Relaxed structures from a DFT study of acetylacetone (enol) adsorbed on bare wurtzite ZnO(10-10)

They can include metastable forms and reference structures, such as a clean host or a free molecule. Learned potentials proposed many of the starting structures, and made any amorphous part.

A slab (C5H8O66Zn64), relaxed in r2SCAN+rVV10 with the first 64 atoms held:
143
Lattice="12.9027 0 0 0 10.3924 0 0 0 30" pbc="T T F"
O 1.611 1.972 5
O 4.837 1.972 5
O 8.062 1.972 5
O 11.288 1.972 5
O 1.611 7.168 5
O 4.837 7.168 5
O 8.062 7.168 5
O 11.288 7.168 5
Zn 1.607 0.163 5.344
Zn 4.833 0.163 5.344
Zn 8.059 0.163 5.344
Zn 11.284 0.163 5.344
Zn 1.607 5.359 5.344
Zn 4.833 5.359 5.344
Zn 8.059 5.359 5.344
Zn 11.284 5.359 5.344
Zn 3.224 2.578 5.815
Zn 6.45 2.578 5.815
Zn 9.675 2.578 5.815
Zn 12.901 2.578 5.815
Zn 3.224 7.774 5.815
Zn 6.45 7.774 5.815
Zn 9.675 7.774 5.815
Zn 12.901 7.774 5.815
O 3.22 4.541 5.964
O 6.446 4.541 5.964
O 9.671 4.541 5.964
O 12.897 4.541 5.964
O 3.22 9.737 5.964
O 6.446 9.737 5.964
O 9.671 9.737 5.964
O 12.897 9.737 5.964
O 0.003 1.941 7.765
O 3.228 1.941 7.765
O 6.454 1.941 7.765
O 9.68 1.941 7.765
O 0.003 7.137 7.765
O 3.228 7.137 7.765
O 6.454 7.137 7.765
O 9.68 7.137 7.765
Zn -0.001 5.179 7.878
Zn 3.225 5.179 7.878
Zn 6.45 5.179 7.878
Zn 9.676 5.179 7.878
Zn -0.001 10.376 7.878
Zn 3.225 10.376 7.878
Zn 6.45 10.376 7.878
Zn 9.676 10.376 7.878
Zn 1.616 2.556 8.675
Zn 4.841 2.556 8.675
Zn 8.067 2.556 8.675
Zn 11.293 2.556 8.675
Zn 1.616 7.752 8.675
Zn 4.841 7.752 8.675
Zn 8.067 7.752 8.675
Zn 11.293 7.752 8.675
O 1.612 4.53 8.758
O 4.838 4.53 8.758
O 8.064 4.53 8.758
O 11.289 4.53 8.758
O 1.612 9.726 8.758
O 4.838 9.726 8.758
O 8.064 9.726 8.758
O 11.289 9.726 8.758
O 1.615 7.133 10.55
O 1.619 1.941 10.556
O 4.832 1.926 10.565
O 8.062 1.929 10.56
O 11.284 1.929 10.558
Zn 1.614 5.166 10.635
Zn 4.844 5.168 10.636
Zn 8.076 5.163 10.645
Zn 11.284 5.168 10.637
O 4.835 7.144 10.57
O 8.095 7.138 10.575
O 11.299 7.136 10.555
Zn 4.831 10.343 10.643
Zn 8.057 10.342 10.643
Zn 11.27 10.345 10.632
Zn 1.624 10.366 10.613
Zn 3.224 2.58 11.45
Zn 6.451 2.58 11.437
Zn 9.675 2.587 11.443
Zn 12.899 2.593 11.419
Zn 6.47 7.771 11.438
O 0.001 4.542 11.535
O 3.23 4.536 11.542
O 6.454 4.539 11.546
Zn 0.005 7.767 11.477
Zn 3.202 7.776 11.46
Zn 9.72 7.762 11.508
O 0.015 9.738 11.5
O 9.668 9.726 11.544
O 9.683 4.545 11.566
O 3.205 9.745 11.581
O 6.438 9.731 11.557
O 0.029 1.932 13.319
O 9.668 1.925 13.346
O 0.016 7.164 13.329
O 3.19 1.933 13.378
O 6.442 1.933 13.354
O 6.476 7.134 13.357
O 9.746 7.149 13.418
O 3.234 7.15 13.35
Zn 12.858 10.36 13.359
Zn 3.249 5.176 13.469
Zn 6.463 5.168 13.495
Zn 9.705 5.182 13.531
Zn 12.868 5.207 13.462
Zn 9.657 10.342 13.486
Zn 3.224 10.36 13.478
Zn 6.442 10.359 13.504
Zn 4.826 2.747 13.964
Zn 11.298 2.704 13.969
Zn 1.585 2.815 13.976
Zn 8.065 2.755 13.963
Zn 4.861 7.94 13.957
Zn 8.108 7.93 13.987
O 11.313 4.514 14.319
O 1.61 4.63 14.299
O 4.844 4.558 14.309
O 8.074 4.563 14.313
Zn 1.626 7.596 14.305
Zn 11.344 7.877 14.306
O 8.046 9.746 14.319
O 4.813 9.752 14.328
O 11.294 9.789 14.253
O 1.557 9.724 14.368
H 12.292 9.978 15.711
C 1.333 9.698 15.865
O 0.175 0 16.146
H 2.448 1.099 16.187
O 11.945 7.653 16.163
C 1.361 8.213 16.265
H 3.437 10.017 16.266
C 2.47 0.058 16.523
C 0.231 7.398 16.532
H 12.854 5.3 16.71
H 2.246 7.94 16.833
C 0.43 6.105 17.272
H 1.478 5.865 17.441
H 2.333 0.049 17.604
H 12.818 6.185 18.232

A slab (C5H8O66Zn64), relaxed in r2SCAN+rVV10 with the first 64 atoms held:
143
Lattice="12.9027 0 0 0 10.3924 0 0 0 30" pbc="T T F"
O 1.611 1.972 5
O 4.837 1.972 5
O 8.062 1.972 5
O 11.288 1.972 5
O 1.611 7.168 5
O 4.837 7.168 5
O 8.062 7.168 5
O 11.288 7.168 5
Zn 1.607 0.163 5.344
Zn 4.833 0.163 5.344
Zn 8.059 0.163 5.344
Zn 11.284 0.163 5.344
Zn 1.607 5.359 5.344
Zn 4.833 5.359 5.344
Zn 8.059 5.359 5.344
Zn 11.284 5.359 5.344
Zn 3.224 2.578 5.815
Zn 6.45 2.578 5.815
Zn 9.675 2.578 5.815
Zn 12.901 2.578 5.815
Zn 3.224 7.774 5.815
Zn 6.45 7.774 5.815
Zn 9.675 7.774 5.815
Zn 12.901 7.774 5.815
O 3.22 4.541 5.964
O 6.446 4.541 5.964
O 9.671 4.541 5.964
O 12.897 4.541 5.964
O 3.22 9.737 5.964
O 6.446 9.737 5.964
O 9.671 9.737 5.964
O 12.897 9.737 5.964
O 0.003 1.941 7.765
O 3.228 1.941 7.765
O 6.454 1.941 7.765
O 9.68 1.941 7.765
O 0.003 7.137 7.765
O 3.228 7.137 7.765
O 6.454 7.137 7.765
O 9.68 7.137 7.765
Zn -0.001 5.179 7.878
Zn 3.225 5.179 7.878
Zn 6.45 5.179 7.878
Zn 9.676 5.179 7.878
Zn -0.001 10.376 7.878
Zn 3.225 10.376 7.878
Zn 6.45 10.376 7.878
Zn 9.676 10.376 7.878
Zn 1.616 2.556 8.675
Zn 4.841 2.556 8.675
Zn 8.067 2.556 8.675
Zn 11.293 2.556 8.675
Zn 1.616 7.752 8.675
Zn 4.841 7.752 8.675
Zn 8.067 7.752 8.675
Zn 11.293 7.752 8.675
O 1.612 4.53 8.758
O 4.838 4.53 8.758
O 8.064 4.53 8.758
O 11.289 4.53 8.758
O 1.612 9.726 8.758
O 4.838 9.726 8.758
O 8.064 9.726 8.758
O 11.289 9.726 8.758
O 1.603 1.94 10.568
O 4.849 1.94 10.567
O 8.077 1.937 10.563
O 11.286 1.933 10.559
Zn 8.063 5.147 10.64
Zn 11.294 5.146 10.641
Zn 1.618 5.15 10.64
Zn 4.838 5.151 10.641
O 1.623 7.128 10.557
O 4.834 7.128 10.558
O 8.062 7.125 10.555
O 11.297 7.125 10.555
Zn 1.617 10.362 10.639
Zn 4.834 10.361 10.637
Zn 8.071 10.361 10.635
Zn 11.289 10.359 10.635
Zn 3.225 2.58 11.438
Zn 0.006 7.77 11.428
Zn 3.228 7.786 11.437
Zn 6.45 7.771 11.428
Zn 9.68 7.765 11.425
Zn 6.475 2.584 11.458
Zn 9.688 2.583 11.493
Zn 12.88 2.583 11.47
O 0.008 4.542 11.546
O 9.678 4.543 11.533
O 0.003 9.731 11.545
O 6.45 9.732 11.54
O 9.679 9.725 11.547
O 3.228 4.539 11.558
O 6.448 4.542 11.551
O 3.227 9.745 11.571
O 0.01 7.139 13.343
O 6.45 7.142 13.345
O 9.677 7.114 13.334
O 3.229 1.948 13.359
O 6.452 1.944 13.368
O 12.9 1.945 13.371
O 9.691 1.963 13.371
O 3.229 7.159 13.356
Zn 9.684 0.01 13.467
Zn 9.682 5.124 13.483
Zn 3.228 5.19 13.498
Zn 6.47 5.167 13.497
Zn 12.893 5.16 13.492
Zn -0.001 10.379 13.463
Zn 3.228 10.38 13.521
Zn 6.449 10.376 13.457
Zn 11.284 7.939 13.93
Zn 8.078 7.952 13.927
Zn 1.608 2.778 13.955
Zn 4.843 2.784 13.954
Zn 1.609 7.972 13.96
Zn 4.847 7.971 13.961
Zn 8.06 2.704 14.126
Zn 11.312 2.696 14.222
O 1.618 4.584 14.319
O 4.842 4.589 14.322
O 8.067 4.559 14.314
O 11.294 4.567 14.306
O 11.289 9.749 14.305
O 1.601 9.779 14.345
O 4.854 9.778 14.348
O 8.068 9.762 14.294
O 10.973 1.974 16.142
H 6.573 0.22 16.232
H 0.094 0.29 16.189
O 8.516 2 16.222
H 9.513 2.263 16.151
C 10.983 0.811 16.677
C 8.549 0.781 16.765
C 9.761 0.19 17.035
C 12.293 0.197 17.018
C 7.229 0.214 17.105
H 12.192 9.54 17.285
H 7.323 9.586 17.466
H 9.776 9.603 17.489
H 12.709 0.743 17.872
H 6.764 0.833 17.879

A slab (C5H8O66Zn64), relaxed in r2SCAN+rVV10 with the first 64 atoms held:
143
Lattice="12.9027 0 0 0 10.3924 0 0 0 30" pbc="T T F"
O 1.611 1.972 5
O 4.837 1.972 5
O 8.062 1.972 5
O 11.288 1.972 5
O 1.611 7.168 5
O 4.837 7.168 5
O 8.062 7.168 5
O 11.288 7.168 5
Zn 1.607 0.163 5.344
Zn 4.833 0.163 5.344
Zn 8.059 0.163 5.344
Zn 11.284 0.163 5.344
Zn 1.607 5.359 5.344
Zn 4.833 5.359 5.344
Zn 8.059 5.359 5.344
Zn 11.284 5.359 5.344
Zn 3.224 2.578 5.815
Zn 6.45 2.578 5.815
Zn 9.675 2.578 5.815
Zn 12.901 2.578 5.815
Zn 3.224 7.774 5.815
Zn 6.45 7.774 5.815
Zn 9.675 7.774 5.815
Zn 12.901 7.774 5.815
O 3.22 4.541 5.964
O 6.446 4.541 5.964
O 9.671 4.541 5.964
O 12.897 4.541 5.964
O 3.22 9.737 5.964
O 6.446 9.737 5.964
O 9.671 9.737 5.964
O 12.897 9.737 5.964
O 0.003 1.941 7.765
O 3.228 1.941 7.765
O 6.454 1.941 7.765
O 9.68 1.941 7.765
O 0.003 7.137 7.765
O 3.228 7.137 7.765
O 6.454 7.137 7.765
O 9.68 7.137 7.765
Zn -0.001 5.179 7.878
Zn 3.225 5.179 7.878
Zn 6.45 5.179 7.878
Zn 9.676 5.179 7.878
Zn -0.001 10.376 7.878
Zn 3.225 10.376 7.878
Zn 6.45 10.376 7.878
Zn 9.676 10.376 7.878
Zn 1.616 2.556 8.675
Zn 4.841 2.556 8.675
Zn 8.067 2.556 8.675
Zn 11.293 2.556 8.675
Zn 1.616 7.752 8.675
Zn 4.841 7.752 8.675
Zn 8.067 7.752 8.675
Zn 11.293 7.752 8.675
O 1.612 4.53 8.758
O 4.838 4.53 8.758
O 8.064 4.53 8.758
O 11.289 4.53 8.758
O 1.612 9.726 8.758
O 4.838 9.726 8.758
O 8.064 9.726 8.758
O 11.289 9.726 8.758
O 1.61 7.138 10.549
O 1.605 1.941 10.556
O 4.853 1.936 10.559
O 8.073 1.926 10.556
O 11.298 1.944 10.569
Zn 1.617 5.181 10.619
Zn 4.842 5.155 10.633
Zn 8.061 5.165 10.644
Zn 11.301 5.168 10.635
O 4.824 7.119 10.551
O 8.043 7.136 10.575
O 11.311 7.138 10.571
Zn 4.86 10.348 10.637
Zn 8.061 10.336 10.644
Zn 1.604 10.355 10.63
Zn 11.281 10.354 10.638
Zn 3.23 2.528 11.44
Zn 6.465 2.577 11.443
Zn 9.676 2.593 11.433
Zn 9.674 7.763 11.438
Zn 0.008 2.563 11.459
O 3.207 4.497 11.536
Zn 0.034 7.811 11.473
Zn 3.22 7.826 11.456
Zn 6.406 7.754 11.499
O 6.456 9.716 11.547
O 9.678 9.725 11.548
O 3.227 9.781 11.516
O 0.024 4.533 11.574
O 6.45 4.535 11.56
O 9.688 4.552 11.554
O 12.896 9.769 11.55
O 6.472 1.89 13.341
O 9.68 1.943 13.342
Zn 3.355 5.285 13.339
O 3.202 7.183 13.278
O 3.203 1.891 13.36
O 0.058 1.973 13.402
Zn 12.812 5.244 13.42
O 6.407 7.129 13.403
O 9.682 7.139 13.366
O 12.889 7.166 13.358
Zn 6.457 5.174 13.517
Zn 9.676 5.176 13.507
Zn 3.205 10.249 13.49
Zn 0.053 10.346 13.508
Zn 6.426 10.298 13.502
Zn 9.661 10.367 13.487
Zn 4.845 2.656 13.946
Zn 8.056 2.741 13.968
Zn 11.293 2.72 13.967
Zn 1.672 2.754 14.016
Zn 8.038 7.93 13.972
Zn 11.284 8.016 13.951
O 4.822 4.481 14.251
O 8.07 4.549 14.325
O 11.3 4.539 14.322
Zn 4.795 7.829 14.318
O 1.608 9.645 14.301
O 4.826 9.72 14.317
O 8.068 9.744 14.313
O 11.297 9.823 14.31
O 1.637 4.67 14.381
Zn 1.608 7.748 14.355
H 3.759 4.699 15.821
C 1.821 4.971 15.844
O 4.174 6.811 15.921
C 1.841 6.481 16.1
O 2.965 4.289 16.232
H 12.608 4.725 16.246
H 0.677 3.247 16.416
C 3.032 7.199 16.351
C 0.663 4.331 16.585
H 3.529 9.266 16.555
H 0.991 6.811 16.694
C 2.982 8.498 17.107
H 1.966 8.841 17.296
H 0.783 4.497 17.655
H 3.498 8.344 18.059

A slab (C5H8O66Zn64), relaxed in r2SCAN+rVV10 with the first 64 atoms held:
143
Lattice="12.9027 0 0 0 10.3924 0 0 0 30" pbc="T T F"
O 1.611 1.972 5
O 4.837 1.972 5
O 8.062 1.972 5
O 11.288 1.972 5
O 1.611 7.168 5
O 4.837 7.168 5
O 8.062 7.168 5
O 11.288 7.168 5
Zn 1.607 0.163 5.344
Zn 4.833 0.163 5.344
Zn 8.059 0.163 5.344
Zn 11.284 0.163 5.344
Zn 1.607 5.359 5.344
Zn 4.833 5.359 5.344
Zn 8.059 5.359 5.344
Zn 11.284 5.359 5.344
Zn 3.224 2.578 5.815
Zn 6.45 2.578 5.815
Zn 9.675 2.578 5.815
Zn 12.901 2.578 5.815
Zn 3.224 7.774 5.815
Zn 6.45 7.774 5.815
Zn 9.675 7.774 5.815
Zn 12.901 7.774 5.815
O 3.22 4.541 5.964
O 6.446 4.541 5.964
O 9.671 4.541 5.964
O 12.897 4.541 5.964
O 3.22 9.737 5.964
O 6.446 9.737 5.964
O 9.671 9.737 5.964
O 12.897 9.737 5.964
O 0.003 1.941 7.765
O 3.228 1.941 7.765
O 6.454 1.941 7.765
O 9.68 1.941 7.765
O 0.003 7.137 7.765
O 3.228 7.137 7.765
O 6.454 7.137 7.765
O 9.68 7.137 7.765
Zn -0.001 5.179 7.878
Zn 3.225 5.179 7.878
Zn 6.45 5.179 7.878
Zn 9.676 5.179 7.878
Zn -0.001 10.376 7.878
Zn 3.225 10.376 7.878
Zn 6.45 10.376 7.878
Zn 9.676 10.376 7.878
Zn 1.616 2.556 8.675
Zn 4.841 2.556 8.675
Zn 8.067 2.556 8.675
Zn 11.293 2.556 8.675
Zn 1.616 7.752 8.675
Zn 4.841 7.752 8.675
Zn 8.067 7.752 8.675
Zn 11.293 7.752 8.675
O 1.612 4.53 8.758
O 4.838 4.53 8.758
O 8.064 4.53 8.758
O 11.289 4.53 8.758
O 1.612 9.726 8.758
O 4.838 9.726 8.758
O 8.064 9.726 8.758
O 11.289 9.726 8.758
O 1.611 1.928 10.563
O 4.833 1.93 10.558
O 8.057 1.929 10.558
O 11.302 1.942 10.559
Zn 1.62 5.171 10.639
Zn 4.848 5.17 10.643
Zn 8.056 5.167 10.635
Zn 11.29 5.165 10.639
O 1.612 7.147 10.573
O 4.871 7.143 10.582
O 8.066 7.131 10.553
O 11.29 7.134 10.556
Zn 1.614 10.344 10.64
Zn 4.822 10.344 10.639
Zn 8.042 10.343 10.63
Zn 11.31 10.365 10.613
Zn 0.008 2.598 11.439
Zn 3.226 2.583 11.441
Zn 6.444 2.587 11.436
Zn 9.674 2.583 11.417
Zn 3.243 7.776 11.445
O 9.673 4.533 11.533
Zn 6.5 7.762 11.526
Zn 9.67 7.767 11.476
Zn 12.882 7.767 11.471
O 6.433 9.725 11.527
O 9.695 9.736 11.479
O 3.231 4.543 11.55
O 6.454 4.545 11.565
O 0.006 4.55 11.551
O 3.214 9.737 11.572
O 12.894 9.739 11.57
O 6.438 1.927 13.339
O 9.697 1.901 13.325
O 9.662 7.173 13.332
Zn 9.6 10.326 13.349
O 3.219 1.938 13.358
O 12.893 1.931 13.362
O 3.252 7.145 13.366
O 0.003 7.173 13.376
O 6.533 7.153 13.44
Zn 0.007 5.2 13.497
Zn 3.24 5.179 13.498
Zn 6.476 5.189 13.519
Zn 9.646 5.216 13.451
Zn 6.424 10.339 13.463
Zn 0.058 10.37 13.456
Zn 3.226 10.363 13.523
Zn 8.072 2.709 13.939
Zn 11.273 2.788 13.925
Zn 1.608 2.769 13.964
Zn 4.841 2.765 13.96
Zn 1.636 7.943 13.992
Zn 4.889 7.936 13.984
O 8.046 9.752 14.202
O 8.084 4.516 14.319
O 1.617 4.577 14.308
O 4.852 4.571 14.322
O 11.272 4.588 14.263
Zn 11.275 7.701 14.263
O 4.831 9.75 14.344
O 11.274 9.711 14.281
Zn 8.132 7.852 14.407
O 1.605 9.758 14.356
H 11.038 9.837 15.234
O 10.995 7.101 16.093
H 8.923 4.919 16.484
C 9.846 6.813 16.526
C 8.726 7.711 16.473
O 9.98 9.762 16.561
C 8.921 9.151 16.715
H 6.806 9.577 16.754
H 7.835 7.318 16.96
H 10.582 4.91 17.127
C 9.641 5.453 17.118
H 7.867 0.555 17.175
C 7.72 9.873 17.271
H 9.216 5.521 18.121
H 7.608 9.623 18.33

A slab (C5H8O66Zn64), relaxed in r2SCAN+rVV10 with the first 64 atoms held:
143
Lattice="12.9027 0 0 0 10.3924 0 0 0 30" pbc="T T F"
O 1.611 1.972 5
O 4.837 1.972 5
O 8.062 1.972 5
O 11.288 1.972 5
O 1.611 7.168 5
O 4.837 7.168 5
O 8.062 7.168 5
O 11.288 7.168 5
Zn 1.607 0.163 5.344
Zn 4.833 0.163 5.344
Zn 8.059 0.163 5.344
Zn 11.284 0.163 5.344
Zn 1.607 5.359 5.344
Zn 4.833 5.359 5.344
Zn 8.059 5.359 5.344
Zn 11.284 5.359 5.344
Zn 3.224 2.578 5.815
Zn 6.45 2.578 5.815
Zn 9.675 2.578 5.815
Zn 12.901 2.578 5.815
Zn 3.224 7.774 5.815
Zn 6.45 7.774 5.815
Zn 9.675 7.774 5.815
Zn 12.901 7.774 5.815
O 3.22 4.541 5.964
O 6.446 4.541 5.964
O 9.671 4.541 5.964
O 12.897 4.541 5.964
O 3.22 9.737 5.964
O 6.446 9.737 5.964
O 9.671 9.737 5.964
O 12.897 9.737 5.964
O 0.003 1.941 7.765
O 3.228 1.941 7.765
O 6.454 1.941 7.765
O 9.68 1.941 7.765
O 0.003 7.137 7.765
O 3.228 7.137 7.765
O 6.454 7.137 7.765
O 9.68 7.137 7.765
Zn -0.001 5.179 7.878
Zn 3.225 5.179 7.878
Zn 6.45 5.179 7.878
Zn 9.676 5.179 7.878
Zn -0.001 10.376 7.878
Zn 3.225 10.376 7.878
Zn 6.45 10.376 7.878
Zn 9.676 10.376 7.878
Zn 1.616 2.556 8.675
Zn 4.841 2.556 8.675
Zn 8.067 2.556 8.675
Zn 11.293 2.556 8.675
Zn 1.616 7.752 8.675
Zn 4.841 7.752 8.675
Zn 8.067 7.752 8.675
Zn 11.293 7.752 8.675
O 1.612 4.53 8.758
O 4.838 4.53 8.758
O 8.064 4.53 8.758
O 11.289 4.53 8.758
O 1.612 9.726 8.758
O 4.838 9.726 8.758
O 8.064 9.726 8.758
O 11.289 9.726 8.758
O 1.614 1.927 10.521
O 4.86 1.94 10.555
O 11.271 1.94 10.555
O 8.066 1.958 10.615
Zn 4.871 5.148 10.631
Zn 11.259 5.148 10.63
Zn 1.613 5.175 10.608
O 1.614 7.14 10.558
O 4.853 7.124 10.56
O 8.066 7.115 10.562
O 11.278 7.124 10.56
Zn 1.613 10.358 10.636
Zn 4.851 10.364 10.637
Zn 8.065 10.374 10.648
Zn 11.279 10.364 10.637
Zn 8.065 5.128 10.66
Zn 0.009 2.586 11.414
Zn 3.219 2.586 11.414
Zn 3.238 7.77 11.423
Zn 6.462 7.776 11.45
Zn 9.669 7.776 11.45
Zn 12.893 7.77 11.423
Zn 6.427 2.563 11.541
Zn 9.705 2.563 11.541
O 0.007 4.559 11.513
O 3.22 4.559 11.513
O 3.233 9.718 11.529
O 12.896 9.718 11.529
O 6.449 4.53 11.579
O 9.68 4.53 11.579
O 6.454 9.74 11.573
O 9.676 9.74 11.573
O 0.037 1.963 13.238
O 3.191 1.963 13.238
Zn 3.243 0.022 13.436
Zn 12.887 0.022 13.436
Zn 3.322 5.148 13.384
Zn 12.809 5.148 13.384
O 0.019 7.116 13.352
O 3.209 7.116 13.352
O 6.441 7.109 13.362
O 9.69 7.109 13.362
Zn 6.443 0 13.523
Zn 9.687 -0.001 13.523
O 6.377 1.97 13.482
O 9.754 1.97 13.482
Zn 6.432 5.118 13.54
Zn 9.698 5.118 13.54
Zn 8.066 7.935 13.948
Zn 1.614 8.019 13.905
Zn 4.834 7.953 13.948
Zn 11.297 7.953 13.948
Zn 8.066 2.719 14.013
Zn 1.614 2.443 14.323
Zn 4.681 2.663 14.272
Zn 11.451 2.662 14.272
O 1.614 4.517 14.264
O 8.065 4.545 14.338
O 8.065 9.747 14.312
O 1.614 9.816 14.278
O 4.815 9.758 14.331
O 11.315 9.758 14.331
O 4.811 4.54 14.361
O 11.32 4.54 14.361
H 1.614 4.741 15.202
O 0.178 2.284 15.826
O 3.05 2.286 15.826
H 4.531 0.191 16.561
H 11.603 0.186 16.558
C 0.358 1.457 16.792
C 2.871 1.46 16.792
C 4.11 0.833 17.346
C 12.023 0.828 17.344
C 1.614 1.095 17.297
H 4.845 1.611 17.564
H 11.286 1.605 17.564
H 1.615 0.383 18.11
H 3.925 0.241 18.239
H 12.209 0.235 18.237

A slab (C5H8O66Zn64), relaxed in r2SCAN+rVV10 with the first 64 atoms held:
143
Lattice="12.9027 0 0 0 10.3924 0 0 0 30" pbc="T T F"
O 1.611 1.972 5
O 4.837 1.972 5
O 8.062 1.972 5
O 11.288 1.972 5
O 1.611 7.168 5
O 4.837 7.168 5
O 8.062 7.168 5
O 11.288 7.168 5
Zn 1.607 0.163 5.344
Zn 4.833 0.163 5.344
Zn 8.059 0.163 5.344
Zn 11.284 0.163 5.344
Zn 1.607 5.359 5.344
Zn 4.833 5.359 5.344
Zn 8.059 5.359 5.344
Zn 11.284 5.359 5.344
Zn 3.224 2.578 5.815
Zn 6.45 2.578 5.815
Zn 9.675 2.578 5.815
Zn 12.901 2.578 5.815
Zn 3.224 7.774 5.815
Zn 6.45 7.774 5.815
Zn 9.675 7.774 5.815
Zn 12.901 7.774 5.815
O 3.22 4.541 5.964
O 6.446 4.541 5.964
O 9.671 4.541 5.964
O 12.897 4.541 5.964
O 3.22 9.737 5.964
O 6.446 9.737 5.964
O 9.671 9.737 5.964
O 12.897 9.737 5.964
O 0.003 1.941 7.765
O 3.228 1.941 7.765
O 6.454 1.941 7.765
O 9.68 1.941 7.765
O 0.003 7.137 7.765
O 3.228 7.137 7.765
O 6.454 7.137 7.765
O 9.68 7.137 7.765
Zn -0.001 5.179 7.878
Zn 3.225 5.179 7.878
Zn 6.45 5.179 7.878
Zn 9.676 5.179 7.878
Zn -0.001 10.376 7.878
Zn 3.225 10.376 7.878
Zn 6.45 10.376 7.878
Zn 9.676 10.376 7.878
Zn 1.616 2.556 8.675
Zn 4.841 2.556 8.675
Zn 8.067 2.556 8.675
Zn 11.293 2.556 8.675
Zn 1.616 7.752 8.675
Zn 4.841 7.752 8.675
Zn 8.067 7.752 8.675
Zn 11.293 7.752 8.675
O 1.612 4.53 8.758
O 4.838 4.53 8.758
O 8.064 4.53 8.758
O 11.289 4.53 8.758
O 1.612 9.726 8.758
O 4.838 9.726 8.758
O 8.064 9.726 8.758
O 11.289 9.726 8.758
O 11.285 1.921 10.53
O 1.611 1.943 10.558
O 8.079 1.941 10.567
O 4.832 1.958 10.587
Zn 4.853 5.148 10.634
Zn 11.266 5.149 10.628
Zn 1.625 5.171 10.611
O 1.628 7.14 10.561
O 4.84 7.126 10.565
O 8.06 7.118 10.557
O 11.289 7.123 10.558
Zn 1.602 10.367 10.634
Zn 4.857 10.374 10.635
Zn 8.08 10.361 10.648
Zn 11.274 10.35 10.644
Zn 8.065 5.138 10.652
Zn 3.236 7.803 11.43
Zn 6.46 7.78 11.441
Zn 9.672 7.764 11.446
Zn 12.9 7.774 11.422
Zn 3.196 2.573 11.482
Zn 6.475 2.573 11.466
Zn 9.718 2.566 11.499
Zn 12.874 2.571 11.454
O 0.017 4.546 11.496
O 12.901 9.722 11.538
O 3.232 9.758 11.543
O 3.218 4.545 11.553
O 6.443 4.537 11.573
O 9.678 4.534 11.554
O 6.456 9.74 11.561
O 9.676 9.719 11.571
O 12.843 1.978 13.291
O 0.037 7.09 13.338
O 9.678 7.071 13.341
O 6.475 1.949 13.391
O 3.196 2.002 13.417
O 9.745 1.957 13.357
Zn 12.796 5.118 13.362
Zn 3.304 5.202 13.408
O 6.448 7.132 13.359
O 3.208 7.157 13.365
Zn 3.249 0.019 13.462
Zn 9.703 0.02 13.534
Zn 12.843 0.032 13.458
Zn 9.704 5.083 13.527
Zn 6.469 5.16 13.525
Zn 6.481 10.374 13.514
Zn 11.293 7.887 13.936
Zn 1.587 8.041 13.902
Zn 8.148 2.711 14.03
Zn 4.863 2.76 13.989
Zn 8.093 7.935 13.952
Zn 4.847 7.978 13.954
Zn 1.537 2.469 14.27
O 1.62 4.523 14.285
O 8.061 4.536 14.34
O 11.325 4.535 14.343
O 8.085 9.738 14.334
O 11.301 9.686 14.305
O 1.602 9.841 14.272
O 4.837 9.786 14.315
O 4.822 4.578 14.351
Zn 11.369 2.633 14.482
H 1.544 4.756 15.218
O 0.488 2.322 15.917
O 10.559 1.807 16.048
H 2.332 0.353 16.379
H 9.344 10.011 16.694
C 0.53 1.369 16.786
C 10.963 0.96 16.897
C 1.892 0.912 17.214
C 12.3 0.752 17.299
H 2.527 1.776 17.424
C 9.885 0.113 17.507
H 9.167 0.759 18.017
H 12.464 10.374 18.039
H 1.862 0.261 18.085
H 10.268 9.765 18.207
